Relaxed structures from a DFT study of interstitial Mo inside the layer in free-standing monolayer 2H-WSe2

They can include metastable forms and reference structures, such as a clean host or a free molecule. Learned potentials proposed many of the starting structures, and made any amorphous part.

A slab (MoSe72W36, charge +2), relaxed in r2SCAN+rVV10:
109
Lattice="19.7951 0 0 -9.8975 17.143 0 0 0 19" pbc="T T F"
Se 0.001 2.136 7.689
Se -6.397 13.218 7.69
Se 6.399 13.218 7.688
Se 3.312 1.936 7.838
Se 6.61 1.911 7.837
Se 9.898 1.91 7.83
Se 13.186 1.911 7.836
Se 16.484 1.936 7.837
Se -1.671 4.825 7.831
Se 1.672 4.825 7.832
Se 4.961 4.772 7.828
Se 8.253 4.759 7.83
Se 11.543 4.759 7.83
Se 14.835 4.772 7.829
Se -3.292 7.623 7.824
Se 0 7.635 7.827
Se 3.293 7.623 7.823
Se 6.596 7.604 7.828
Se 9.898 7.606 7.836
Se 13.2 7.604 7.829
Se -4.904 10.425 7.832
Se 4.905 10.425 7.831
Se 8.228 10.45 7.837
Se 11.569 10.45 7.838
Se -1.636 10.468 7.828
Se 1.636 10.468 7.827
Se -3.233 13.32 7.832
Se 0 13.325 7.824
Se 3.234 13.321 7.831
Se -4.915 16.186 7.838
Se -1.634 16.196 7.829
Se 1.636 16.196 7.828
Se 4.916 16.186 7.837
Se 9.899 13.29 7.854
Se -8.209 16.213 7.855
Se 8.212 16.213 7.855
W 3.365 0.037 9.501
W 6.62 -0.001 9.501
W 9.898 0.009 9.501
W 13.176 -0.001 9.5
W 16.432 0.038 9.5
W 0.001 0.524 9.5
W -1.645 2.926 9.5
W 1.645 2.927 9.5
W 4.959 2.876 9.501
W 8.256 2.861 9.501
W 11.54 2.861 9.501
W 14.837 2.876 9.5
W 0.001 5.747 9.501
W 3.32 5.741 9.5
W 6.607 5.71 9.5
W 9.898 5.705 9.501
W 13.189 5.709 9.501
W 16.476 5.741 9.501
W 4.936 8.54 9.5
W 14.86 8.54 9.501
W -1.646 8.573 9.501
W 1.647 8.573 9.501
W 8.237 8.553 9.5
W 11.559 8.553 9.5
W -6.535 11.398 9.501
W -3.27 11.412 9.501
W 0 11.426 9.501
W 3.271 11.412 9.5
W 6.536 11.398 9.499
W 9.899 11.354 9.5
W -7.793 14.022 9.5
W 7.794 14.023 9.499
W -4.89 14.247 9.501
W 4.891 14.247 9.499
W -1.615 14.29 9.501
W 1.616 14.29 9.5
Mo 9.898 15.238 9.5
Se 9.898 13.29 11.145
Se -8.209 16.212 11.145
Se 8.211 16.213 11.145
Se 3.312 1.936 11.163
Se 6.61 1.911 11.165
Se 9.898 1.91 11.172
Se 13.187 1.911 11.165
Se 16.484 1.936 11.163
Se -1.671 4.825 11.169
Se 1.672 4.825 11.169
Se 4.961 4.772 11.172
Se 8.253 4.759 11.172
Se 11.543 4.759 11.172
Se 14.835 4.772 11.173
Se -3.292 7.623 11.178
Se 0.001 7.634 11.174
Se 3.293 7.623 11.177
Se 6.596 7.604 11.172
Se 9.898 7.606 11.165
Se 13.2 7.604 11.173
Se -4.904 10.425 11.17
Se 4.905 10.426 11.169
Se 11.569 10.449 11.163
Se -1.636 10.468 11.174
Se 1.637 10.468 11.174
Se 8.228 10.45 11.162
Se -3.233 13.321 11.17
Se 0.001 13.325 11.178
Se 3.234 13.321 11.169
Se -4.915 16.186 11.163
Se -1.634 16.196 11.173
Se 1.636 16.196 11.172
Se 4.917 16.186 11.162
Se 0 2.135 11.311
Se -6.398 13.218 11.312
Se 6.399 13.218 11.31

A slab (MoSe72W36, charge +2), relaxed in r2SCAN+rVV10:
109
Lattice="19.7951 0 0 -9.8975 17.143 0 0 0 19" pbc="T T F"
Se 1.65 4.998 7.688
Se -4.742 16.07 7.688
Se 8.032 16.065 7.7
Se -0.034 1.936 7.848
Se 6.63 1.898 7.838
Se 9.912 1.909 7.828
Se 13.182 1.908 7.828
Se 16.468 1.895 7.842
Se -1.662 4.797 7.836
Se 4.96 4.79 7.838
Se 8.258 4.766 7.836
Se 11.547 4.765 7.829
Se 14.835 4.765 7.836
Se -3.312 7.628 7.828
Se 6.61 7.627 7.828
Se 9.902 7.614 7.829
Se 13.191 7.614 7.829
Se -0.023 7.684 7.83
Se 3.321 7.683 7.83
Se -4.946 10.458 7.828
Se -1.643 10.478 7.822
Se 1.648 10.49 7.826
Se 4.939 10.477 7.822
Se 8.245 10.46 7.828
Se 11.545 10.463 7.836
Se -6.572 13.302 7.836
Se -3.253 13.279 7.83
Se 0.012 13.323 7.826
Se 3.281 13.321 7.826
Se 6.546 13.276 7.83
Se 9.877 13.311 7.842
Se -8.237 16.142 7.848
Se -1.582 16.175 7.83
Se 1.647 16.18 7.822
Se 4.874 16.172 7.83
Se 3.332 1.922 7.857
W 9.93 0.002 9.5
W 13.158 0.002 9.5
W 1.632 0.94 9.5
W 5.011 2.891 9.5
W 8.268 2.854 9.5
W 11.547 2.865 9.5
W 14.826 2.852 9.5
W 18.089 2.901 9.5
W 1.648 3.389 9.5
W -3.31 5.733 9.5
W 6.607 5.731 9.5
W 9.904 5.717 9.5
W 13.189 5.716 9.5
W 0.003 5.788 9.5
W 3.295 5.786 9.5
W -1.671 8.597 9.5
W 1.649 8.603 9.5
W 4.968 8.596 9.5
W 8.256 8.565 9.5
W 11.546 8.561 9.5
W 14.837 8.564 9.5
W -6.586 11.407 9.5
W -3.286 11.394 9.5
W 0.001 11.428 9.5
W 3.294 11.427 9.5
W 6.582 11.392 9.5
W 9.884 11.411 9.5
W -4.882 14.249 9.5
W 11.558 14.212 9.5
W -1.621 14.267 9.5
W 1.647 14.28 9.5
W 4.913 14.264 9.5
W 8.172 14.25 9.5
W -6.137 16.873 9.5
Mo 9.433 16.873 9.5
W -3.237 17.101 9.5
W 6.531 17.092 9.5
Se 3.332 1.922 11.143
Se -0.035 1.936 11.152
Se 6.63 1.898 11.162
Se 9.912 1.909 11.172
Se 13.183 1.908 11.172
Se 16.468 1.895 11.158
Se -1.662 4.797 11.163
Se 4.96 4.791 11.162
Se 8.258 4.766 11.164
Se 11.547 4.765 11.171
Se 14.835 4.765 11.164
Se -3.313 7.628 11.172
Se 6.61 7.627 11.172
Se 9.902 7.614 11.171
Se 13.191 7.614 11.171
Se -0.023 7.684 11.17
Se 3.321 7.683 11.17
Se -4.946 10.458 11.172
Se -1.643 10.478 11.178
Se 1.648 10.49 11.174
Se 4.939 10.477 11.178
Se 8.245 10.46 11.172
Se 11.545 10.463 11.164
Se -6.572 13.302 11.163
Se -3.253 13.279 11.17
Se 0.012 13.323 11.174
Se 3.281 13.321 11.174
Se 6.546 13.276 11.17
Se 9.877 13.311 11.158
Se -8.237 16.142 11.152
Se -1.582 16.175 11.17
Se 1.647 16.18 11.178
Se 4.874 16.172 11.17
Se 1.65 4.998 11.312
Se -4.742 16.07 11.312
Se 8.032 16.065 11.3

A slab (MoSe72W36, charge +2, net moment 2 μB), relaxed in r2SCAN+rVV10:
109
Lattice="19.7951 0 0 -9.8975 17.143 0 0 0 19" pbc="T T F"
Se -1.639 4.997 7.737
Se 14.835 4.997 7.739
Se -8.052 16.093 7.721
Se 1.456 16.095 7.724
Se 3.292 1.905 7.834
Se 6.601 1.917 7.829
Se 9.908 1.905 7.84
Se 16.496 2.15 7.789
Se 1.645 4.762 7.835
Se 4.949 4.764 7.836
Se 8.251 4.763 7.838
Se 11.554 4.762 7.84
Se 3.31 7.619 7.828
Se 6.6 7.615 7.833
Se 9.889 7.617 7.831
Se -3.299 7.738 7.824
Se 0.03 7.685 7.831
Se 13.168 7.684 7.833
Se -4.943 10.501 7.822
Se -1.653 10.502 7.822
Se 1.651 10.478 7.827
Se 4.952 10.468 7.834
Se 8.246 10.467 7.834
Se 11.549 10.475 7.827
Se -6.548 13.292 7.825
Se -3.297 13.33 7.824
Se -0.047 13.294 7.828
Se 3.235 13.289 7.816
Se 9.967 13.285 7.814
Se 4.809 16.105 7.819
Se 8.398 16.099 7.823
Se -4.904 16.183 7.827
Se -1.692 16.184 7.829
Se -0.088 1.854 7.909
Se 13.284 1.854 7.913
Se 6.599 13.341 7.852
W 6.599 0.012 9.5
W 15.149 0.747 9.498
Mo 17.856 0.756 9.494
W 1.646 2.857 9.495
W 4.947 2.855 9.499
W 8.252 2.854 9.502
W 11.556 2.856 9.502
W -1.684 3.29 9.495
W 14.88 3.292 9.499
W 3.295 5.718 9.499
W 6.599 5.715 9.501
W 9.903 5.718 9.503
W 0.009 5.784 9.498
W 13.189 5.786 9.502
W -3.299 5.857 9.5
W -4.96 8.629 9.503
W -1.637 8.629 9.501
W 1.676 8.594 9.501
W 4.951 8.565 9.501
W 8.247 8.565 9.502
W 11.523 8.593 9.503
W -6.584 11.412 9.502
W -3.298 11.441 9.503
W -0.012 11.413 9.502
W 3.289 11.416 9.502
W 6.599 11.421 9.501
W 9.91 11.413 9.501
W 4.858 14.197 9.5
W 8.343 14.194 9.498
W -8.172 14.252 9.498
W -4.926 14.276 9.501
W -1.67 14.276 9.502
W 1.577 14.253 9.502
W -9.548 16.867 9.495
W 2.946 16.868 9.501
W -6.55 17.118 9.497
W -0.049 17.118 9.502
Se -0.088 1.854 11.081
Se 13.287 1.854 11.088
Se 6.601 13.343 11.147
Se 3.29 1.905 11.16
Se 6.598 1.917 11.171
Se 9.908 1.905 11.164
Se 16.499 2.149 11.204
Se 1.644 4.76 11.16
Se 4.947 4.763 11.163
Se 8.249 4.763 11.166
Se 11.554 4.761 11.165
Se 3.31 7.617 11.172
Se 6.598 7.614 11.171
Se 9.888 7.617 11.175
Se -3.298 7.736 11.179
Se 0.03 7.682 11.169
Se 13.169 7.684 11.172
Se -4.943 10.501 11.183
Se -1.653 10.501 11.182
Se 1.651 10.477 11.176
Se 4.953 10.468 11.168
Se 8.246 10.468 11.169
Se 11.548 10.477 11.177
Se -6.55 13.294 11.175
Se -3.299 13.331 11.18
Se -0.046 13.294 11.177
Se 3.236 13.29 11.186
Se 9.966 13.289 11.184
Se 4.811 16.106 11.18
Se 8.398 16.102 11.168
Se -4.907 16.185 11.172
Se -1.694 16.185 11.175
Se -1.638 4.993 11.258
Se 14.838 4.995 11.262
Se -8.055 16.096 11.272
Se 1.457 16.095 11.279

A slab (MoSe72W36), relaxed in r2SCAN+rVV10:
109
Lattice="19.7951 0 0 -9.8975 17.143 0 0 0 19" pbc="T T F"
Se -1.635 5.018 7.741
Se 14.834 5.013 7.742
Se -8.074 16.089 7.732
Se 1.476 16.087 7.73
Se 3.284 1.899 7.841
Se 6.6 1.908 7.831
Se 9.917 1.898 7.841
Se 16.5 2.207 7.796
Se 1.641 4.76 7.841
Se 4.947 4.756 7.84
Se 8.254 4.755 7.84
Se 11.56 4.758 7.84
Se 3.307 7.614 7.832
Se 6.6 7.606 7.832
Se 9.893 7.613 7.832
Se -3.299 7.75 7.823
Se 0.032 7.696 7.831
Se 13.168 7.695 7.831
Se -4.945 10.508 7.822
Se -1.652 10.508 7.822
Se 1.654 10.485 7.823
Se 4.945 10.455 7.836
Se 8.253 10.456 7.837
Se 11.545 10.484 7.823
Se -6.555 13.293 7.823
Se -3.299 13.333 7.822
Se -0.043 13.293 7.823
Se 3.262 13.305 7.836
Se 6.599 13.283 7.822
Se 9.937 13.305 7.835
Se 4.868 16.108 7.838
Se -4.914 16.18 7.833
Se -1.684 16.179 7.832
Se -0.089 1.849 7.914
Se 13.29 1.842 7.914
Se 8.332 16.105 7.852
W 6.599 0.004 9.5
W 15.194 0.77 9.5
Mo 17.826 0.796 9.5
W 4.947 2.847 9.5
W 8.254 2.846 9.5
W 1.638 2.853 9.5
W 11.567 2.85 9.5
W -1.667 3.311 9.5
W 14.865 3.301 9.5
W 3.292 5.713 9.5
W 6.601 5.708 9.5
W 9.908 5.712 9.5
W 0.013 5.803 9.5
W 13.187 5.802 9.5
W -3.298 5.879 9.5
W -4.96 8.637 9.5
W -1.637 8.637 9.5
W 1.675 8.603 9.5
W 4.952 8.553 9.5
W 8.247 8.553 9.5
W 11.525 8.602 9.5
W -6.59 11.415 9.5
W -3.299 11.447 9.5
W -0.008 11.415 9.5
W 3.282 11.413 9.5
W 6.598 11.402 9.5
W 9.916 11.413 9.5
W 4.949 14.181 9.5
W 8.247 14.173 9.5
W -8.161 14.255 9.5
W -4.93 14.268 9.5
W -1.668 14.268 9.5
W 1.564 14.254 9.5
W 2.991 16.849 9.5
W -9.59 16.852 9.5
W -6.562 17.113 9.5
W -0.036 17.11 9.5
Se -0.089 1.849 11.087
Se 13.29 1.842 11.086
Se 8.332 16.105 11.148
Se 3.284 1.899 11.16
Se 6.6 1.908 11.169
Se 9.917 1.898 11.159
Se 16.5 2.207 11.205
Se 1.641 4.76 11.16
Se 4.947 4.756 11.161
Se 8.254 4.755 11.161
Se 11.56 4.758 11.16
Se 3.307 7.614 11.168
Se 6.6 7.607 11.169
Se 9.893 7.613 11.168
Se -3.299 7.75 11.178
Se 0.032 7.697 11.169
Se 13.168 7.695 11.169
Se -4.945 10.508 11.178
Se -1.652 10.508 11.178
Se 1.654 10.485 11.177
Se 4.945 10.455 11.164
Se 8.253 10.456 11.163
Se 11.544 10.484 11.177
Se -6.554 13.293 11.177
Se -3.299 13.333 11.179
Se -0.043 13.293 11.177
Se 3.262 13.305 11.164
Se 6.599 13.283 11.178
Se 9.937 13.305 11.166
Se 4.868 16.107 11.162
Se -4.913 16.18 11.168
Se -1.684 16.179 11.168
Se -1.635 5.018 11.259
Se 14.834 5.013 11.258
Se -8.074 16.089 11.269
Se 1.476 16.087 11.27

A slab (MoSe72W36), relaxed in r2SCAN+rVV10:
109
Lattice="19.7951 0 0 -9.8975 17.143 0 0 0 19" pbc="T T F"
Se -0.002 2.255 7.605
Se -7.942 16.013 7.6
Se 7.944 16.017 7.605
Se 6.605 1.911 7.827
Se 9.897 1.909 7.829
Se 13.189 1.91 7.829
Se -1.676 4.823 7.843
Se 1.675 4.823 7.843
Se 4.957 4.765 7.828
Se 8.25 4.764 7.829
Se 11.544 4.764 7.829
Se 14.837 4.765 7.829
Se -3.304 7.637 7.823
Se 0 7.643 7.822
Se 3.303 7.637 7.824
Se 6.601 7.617 7.829
Se 9.897 7.616 7.83
Se 13.193 7.617 7.829
Se -4.935 10.463 7.823
Se -1.645 10.478 7.823
Se 1.646 10.478 7.824
Se 4.935 10.464 7.825
Se 8.249 10.468 7.829
Se 11.545 10.467 7.828
Se -6.558 13.279 7.841
Se -3.277 13.32 7.82
Se 0.001 13.328 7.824
Se 3.278 13.321 7.822
Se 6.558 13.28 7.843
Se -4.881 16.182 7.841
Se -1.631 16.185 7.822
Se 1.632 16.185 7.823
Se 4.883 16.183 7.844
Se 3.298 1.904 7.868
Se 16.495 1.905 7.869
Se 9.897 13.334 7.869
W -9.894 17.141 8.427
W 6.64 0.004 9.494
W 9.898 0 9.493
W 13.155 0.004 9.496
W -1.636 2.915 9.505
W 1.632 2.915 9.505
W 4.962 2.864 9.498
W 8.25 2.86 9.495
W 11.543 2.861 9.496
W 14.832 2.865 9.499
W 3.323 5.748 9.496
W 6.603 5.715 9.495
W 9.897 5.714 9.495
W 13.191 5.715 9.496
W 16.471 5.748 9.496
W 0 5.76 9.498
W -4.949 8.571 9.494
W -1.649 8.583 9.493
W 1.649 8.583 9.494
W 4.949 8.571 9.495
W 8.249 8.567 9.496
W 11.546 8.567 9.495
W -3.288 11.423 9.492
W 0 11.428 9.492
W 3.289 11.423 9.494
W 6.581 11.392 9.497
W 9.898 11.413 9.498
W 13.214 11.39 9.495
W -8.188 14.271 9.504
W -4.908 14.262 9.496
W -1.64 14.279 9.492
W 1.64 14.28 9.494
W 4.909 14.262 9.498
W 8.188 14.272 9.505
W -6.556 17.098 9.503
W 6.556 17.102 9.506
Mo -9.894 17.141 10.63
Se 3.3 1.904 11.133
Se 16.493 1.906 11.136
Se 9.898 13.333 11.134
Se 6.607 1.909 11.164
Se 9.897 1.907 11.16
Se 13.186 1.91 11.165
Se -1.679 4.831 11.156
Se 1.678 4.83 11.155
Se 4.958 4.767 11.164
Se 8.251 4.763 11.161
Se 11.543 4.764 11.162
Se 14.837 4.768 11.165
Se -3.304 7.64 11.165
Se 0 7.647 11.168
Se 3.303 7.639 11.165
Se 6.601 7.617 11.161
Se 9.897 7.615 11.161
Se 13.194 7.618 11.161
Se -4.933 10.462 11.164
Se -1.645 10.479 11.162
Se 1.644 10.479 11.163
Se 4.933 10.462 11.165
Se 8.248 10.466 11.165
Se 11.548 10.466 11.165
Se -6.552 13.273 11.154
Se -3.275 13.319 11.167
Se 0 13.328 11.161
Se 3.275 13.32 11.169
Se 6.554 13.274 11.157
Se -4.874 16.18 11.153
Se -1.63 16.184 11.164
Se 1.629 16.184 11.165
Se 4.875 16.182 11.155
Se -0.001 2.276 11.399
Se -7.922 16.003 11.4
Se 7.926 16.006 11.4

A slab (MoSe72W36, net moment 2 μB), relaxed in r2SCAN+rVV10:
109
Lattice="19.7951 0 0 -9.8975 17.143 0 0 0 19" pbc="T T F"
Se 1.66 5.017 7.743
Se 7.978 16.027 7.661
Se -4.734 16.075 7.743
Se -1.644 10.483 7.847
Se 1.643 10.495 7.846
Se 4.93 10.47 7.838
Se 8.244 10.455 7.848
Se 0.01 13.322 7.847
Se 3.268 13.316 7.839
Se 6.523 13.253 7.831
Se 1.637 16.177 7.84
Se 4.851 16.164 7.837
Se 3.296 1.908 7.93
Se 6.612 1.892 7.878
Se 9.905 1.908 7.858
Se 13.185 1.908 7.851
Se 16.488 1.893 7.86
Se 0.003 1.998 7.9
Se -1.647 4.811 7.868
Se 4.945 4.779 7.876
Se 8.247 4.758 7.869
Se 11.547 4.763 7.857
Se 14.847 4.761 7.864
Se -3.309 7.631 7.854
Se 6.605 7.619 7.856
Se 9.901 7.61 7.856
Se 13.193 7.613 7.856
Se -0.02 7.697 7.857
Se 3.317 7.692 7.857
Se -4.944 10.461 7.854
Se 11.549 10.468 7.861
Se -6.562 13.309 7.866
Se -3.249 13.281 7.859
Se 9.879 13.314 7.854
Se -8.178 16.144 7.898
Se -1.582 16.172 7.86
W 8.262 2.847 9.532
W 14.838 2.842 9.519
W 4.994 2.884 9.547
W 11.548 2.861 9.523
W 18.098 2.912 9.53
W -3.303 5.741 9.526
W 6.598 5.728 9.53
W 9.902 5.713 9.526
W 13.194 5.712 9.524
W 0.019 5.818 9.533
W 3.291 5.813 9.534
W -1.671 8.607 9.526
W 1.647 8.621 9.526
W 4.966 8.602 9.523
W 8.253 8.563 9.521
W 11.546 8.562 9.523
W 14.84 8.567 9.524
W -6.58 11.409 9.525
W -3.283 11.395 9.526
W 0.001 11.432 9.523
W 3.289 11.427 9.518
W 6.57 11.384 9.513
W 9.881 11.415 9.516
W 8.14 14.225 9.494
W 11.559 14.212 9.526
W -4.861 14.252 9.534
W -1.613 14.262 9.527
W 1.643 14.278 9.519
W 4.901 14.254 9.507
Mo 9.382 16.806 9.456
W -3.226 17.087 9.537
W 0.035 17.141 9.526
W 3.25 17.138 9.515
W 6.514 17.069 9.496
W 1.571 0.913 9.565
W 1.636 3.386 9.553
W -6.156 16.874 9.553
Se 3.31 1.913 11.183
Se 6.625 1.891 11.2
Se 9.913 1.906 11.196
Se 13.19 1.902 11.187
Se 16.486 1.873 11.17
Se 0.021 2.05 11.196
Se -1.654 4.813 11.191
Se 4.951 4.793 11.199
Se 8.252 4.762 11.189
Se 11.549 4.762 11.192
Se 14.846 4.755 11.182
Se -3.311 7.632 11.196
Se 6.608 7.628 11.194
Se 9.901 7.614 11.191
Se 13.192 7.613 11.191
Se -0.021 7.705 11.2
Se 3.32 7.704 11.198
Se -4.946 10.459 11.196
Se -1.642 10.484 11.203
Se 1.648 10.501 11.198
Se 4.935 10.48 11.197
Se 8.242 10.463 11.185
Se 11.542 10.47 11.181
Se -6.568 13.303 11.189
Se -3.244 13.276 11.199
Se 0.018 13.321 11.199
Se 3.278 13.321 11.189
Se 6.533 13.268 11.178
Se 9.861 13.322 11.17
Se -8.149 16.134 11.187
Se -1.571 16.168 11.2
Se 1.648 16.175 11.2
Se 4.869 16.163 11.175
Se 1.664 5.039 11.336
Se 8.021 16.049 11.289
Se -4.716 16.066 11.339

A slab (MoSe72W36, charge +1, net moment 1 μB), relaxed in r2SCAN+rVV10:
109
Lattice="19.7951 0 0 -9.8975 17.143 0 0 0 19" pbc="T T F"
Se 1.663 5.014 7.701
Se 8.005 16.046 7.686
Se -4.726 16.074 7.701
Se 6.623 1.898 7.835
Se 9.91 1.908 7.827
Se 13.183 1.907 7.828
Se 16.473 1.891 7.838
Se 0.007 2.015 7.842
Se -1.657 4.803 7.839
Se 4.957 4.785 7.835
Se 8.255 4.764 7.834
Se 11.547 4.765 7.828
Se 14.84 4.762 7.836
Se -3.311 7.629 7.825
Se 6.609 7.625 7.827
Se 9.902 7.614 7.828
Se 13.192 7.614 7.829
Se -0.022 7.692 7.824
Se 3.321 7.689 7.827
Se -4.945 10.458 7.825
Se -1.643 10.479 7.82
Se 1.647 10.492 7.823
Se 4.935 10.474 7.819
Se 8.244 10.459 7.828
Se 11.546 10.465 7.835
Se -6.568 13.303 7.838
Se -3.248 13.277 7.825
Se 0.012 13.322 7.823
Se 3.278 13.32 7.825
Se 6.537 13.265 7.827
Se 9.874 13.314 7.838
Se -8.152 16.138 7.843
Se -1.578 16.173 7.827
Se 1.643 16.178 7.819
Se 4.862 16.169 7.828
Se 3.307 1.91 7.864
W 9.93 0 9.497
W 1.569 0.904 9.494
W 14.832 2.848 9.498
W 4.997 2.884 9.496
W 8.264 2.852 9.497
W 11.546 2.864 9.497
W 18.089 2.896 9.497
W 1.632 3.374 9.496
W -3.308 5.738 9.497
W 6.603 5.728 9.497
W 9.904 5.715 9.497
W 13.191 5.714 9.497
W 0.01 5.807 9.497
W 3.303 5.799 9.497
W -1.67 8.6 9.497
W 1.647 8.609 9.497
W 4.967 8.598 9.497
W 8.255 8.563 9.497
W 11.546 8.562 9.497
W 14.84 8.566 9.497
W -6.582 11.405 9.497
W -3.284 11.395 9.497
W 0.002 11.429 9.497
W 3.291 11.425 9.498
W 6.574 11.386 9.498
W 9.884 11.415 9.498
W -4.866 14.246 9.497
W 8.159 14.226 9.499
W 11.552 14.214 9.497
W -1.619 14.264 9.497
W 1.644 14.279 9.498
W 4.909 14.26 9.498
Mo 9.368 16.828 9.501
W -6.159 16.868 9.495
W -3.225 17.102 9.496
W 3.252 17.141 9.498
W 6.508 17.091 9.499
Se 3.306 1.909 11.125
Se 0.006 2.012 11.149
Se -8.154 16.139 11.149
Se 6.622 1.898 11.158
Se 9.909 1.909 11.167
Se 13.183 1.907 11.167
Se 16.473 1.892 11.158
Se -1.657 4.803 11.155
Se 4.956 4.784 11.158
Se 8.255 4.764 11.159
Se 11.547 4.765 11.167
Se 14.84 4.762 11.159
Se -3.311 7.629 11.169
Se 6.609 7.624 11.168
Se 9.902 7.614 11.167
Se 13.192 7.614 11.166
Se -0.022 7.691 11.17
Se 3.321 7.689 11.168
Se -4.945 10.458 11.169
Se -1.643 10.479 11.174
Se 1.646 10.492 11.172
Se 4.935 10.474 11.176
Se 8.244 10.459 11.167
Se 11.546 10.465 11.159
Se -6.568 13.303 11.155
Se -3.248 13.277 11.169
Se 0.012 13.322 11.171
Se 3.277 13.319 11.171
Se 6.536 13.264 11.17
Se 9.876 13.314 11.158
Se -1.579 16.173 11.167
Se 1.642 16.178 11.176
Se 4.861 16.169 11.169
Se 1.662 5.012 11.291
Se 8.003 16.045 11.314
Se -4.727 16.074 11.291

A slab (MoSe72W36, charge +1, net moment 1 μB), relaxed in r2SCAN+rVV10:
109
Lattice="19.7951 0 0 -9.8975 17.143 0 0 0 19" pbc="T T F"
Se -1.637 5.003 7.74
Se 14.835 5 7.741
Se -8.053 16.088 7.727
Se 1.455 16.088 7.727
Se 3.291 1.902 7.838
Se 6.6 1.913 7.829
Se 9.91 1.901 7.839
Se 16.497 2.163 7.789
Se 1.644 4.758 7.839
Se 4.948 4.761 7.837
Se 8.251 4.76 7.838
Se 11.556 4.756 7.84
Se 3.31 7.618 7.83
Se 6.599 7.615 7.832
Se 9.889 7.616 7.831
Se -3.299 7.74 7.822
Se 0.031 7.687 7.832
Se 13.168 7.686 7.832
Se -4.943 10.5 7.821
Se -1.653 10.5 7.822
Se 1.652 10.48 7.825
Se 4.951 10.471 7.835
Se 8.248 10.47 7.835
Se 11.547 10.478 7.825
Se -6.544 13.288 7.821
Se -3.298 13.328 7.821
Se -0.053 13.289 7.822
Se 3.236 13.299 7.828
Se 6.599 13.339 7.844
Se 9.964 13.296 7.828
Se 4.81 16.104 7.823
Se 8.393 16.1 7.832
Se -4.907 16.18 7.829
Se -1.692 16.18 7.829
Se -0.088 1.848 7.914
Se 13.289 1.844 7.916
W 6.599 0.007 9.499
W 15.173 0.76 9.499
Mo 17.84 0.777 9.499
W 11.56 2.848 9.5
W 1.644 2.851 9.499
W 4.949 2.852 9.499
W 8.251 2.852 9.5
W -1.681 3.296 9.499
W 14.88 3.293 9.5
W 3.294 5.716 9.499
W 6.6 5.714 9.5
W 9.905 5.715 9.5
W 0.011 5.79 9.5
W 13.188 5.79 9.501
W -3.298 5.866 9.5
W -4.959 8.629 9.501
W -1.638 8.629 9.5
W 1.676 8.598 9.5
W 4.952 8.565 9.5
W 8.246 8.565 9.5
W 11.524 8.596 9.5
W -6.585 11.412 9.5
W -3.298 11.44 9.5
W -0.011 11.413 9.5
W 3.286 11.415 9.5
W 6.599 11.425 9.5
W 9.913 11.412 9.5
W 4.885 14.204 9.5
W 8.313 14.201 9.499
W -8.148 14.253 9.499
W -4.925 14.268 9.5
W -1.673 14.269 9.5
W 1.552 14.253 9.5
W -9.563 16.856 9.498
W 2.962 16.855 9.5
W -6.551 17.115 9.499
W -0.048 17.114 9.5
Se -0.088 1.848 11.083
Se 13.289 1.843 11.084
Se 3.29 1.902 11.16
Se 6.6 1.913 11.17
Se 9.91 1.901 11.16
Se 16.498 2.163 11.21
Se 1.644 4.758 11.16
Se 4.948 4.761 11.161
Se 8.251 4.76 11.162
Se 11.556 4.756 11.161
Se 3.31 7.617 11.17
Se 6.599 7.615 11.168
Se 9.889 7.616 11.17
Se -3.299 7.74 11.179
Se 0.031 7.687 11.168
Se 13.168 7.686 11.169
Se -4.944 10.5 11.179
Se -1.653 10.5 11.179
Se 1.652 10.48 11.176
Se 4.951 10.471 11.165
Se 8.248 10.47 11.165
Se 11.547 10.478 11.176
Se -6.544 13.289 11.178
Se -3.299 13.328 11.179
Se -0.053 13.29 11.179
Se 3.236 13.299 11.172
Se 6.599 13.339 11.155
Se 9.964 13.297 11.171
Se 4.811 16.104 11.176
Se 8.394 16.1 11.166
Se -4.907 16.18 11.169
Se -1.692 16.18 11.17
Se -1.637 5.002 11.259
Se 14.836 5 11.26
Se -8.054 16.089 11.271
Se 1.455 16.089 11.273
